Relaxed structures: AlP/GaP on GaAs0.8125P0.1875(001)

Each layer is strained to the substrate's lattice, and an alloy is one quasirandom cell.

Bulk AlP, strained in its (001) plane (AlP), relaxed in r2SCAN+rVV10:
{"group": "I-4m2", "cell": {"a": 3.968, "c": 5.309}, "sites": [["Al", "2a", 0, 0, 0], ["P", "2d", 0, 0.5, 0.75]]}

A superlattice of the two layers (6 Al, 6 Ga and 12 P atoms), relaxed in r2SCAN:
24
Lattice="3.9676 0 0 0 3.9676 0 0 0 31.7506" pbc="T T T"
Al 0 0 0.675
P 1.984 0 1.998
Al 1.984 1.984 3.323
P 0 1.984 4.649
Al 0 0 5.975
P 1.984 0 7.301
Al 1.984 1.984 8.627
P 0 1.984 9.954
Al 0 0 11.28
P 1.984 0 12.605
Al 1.984 1.984 13.929
P 0 1.984 15.247
Ga 0 0 16.575
P 1.984 0 17.898
Ga 1.984 1.984 19.218
P 0 1.984 20.538
Ga 0 0 21.857
P 1.984 0 23.178
Ga 1.984 1.984 24.498
P 0 1.984 25.818
Ga 0 0 27.137
P 1.984 0 28.457
Ga 1.984 1.984 29.78
P 0 1.984 31.107
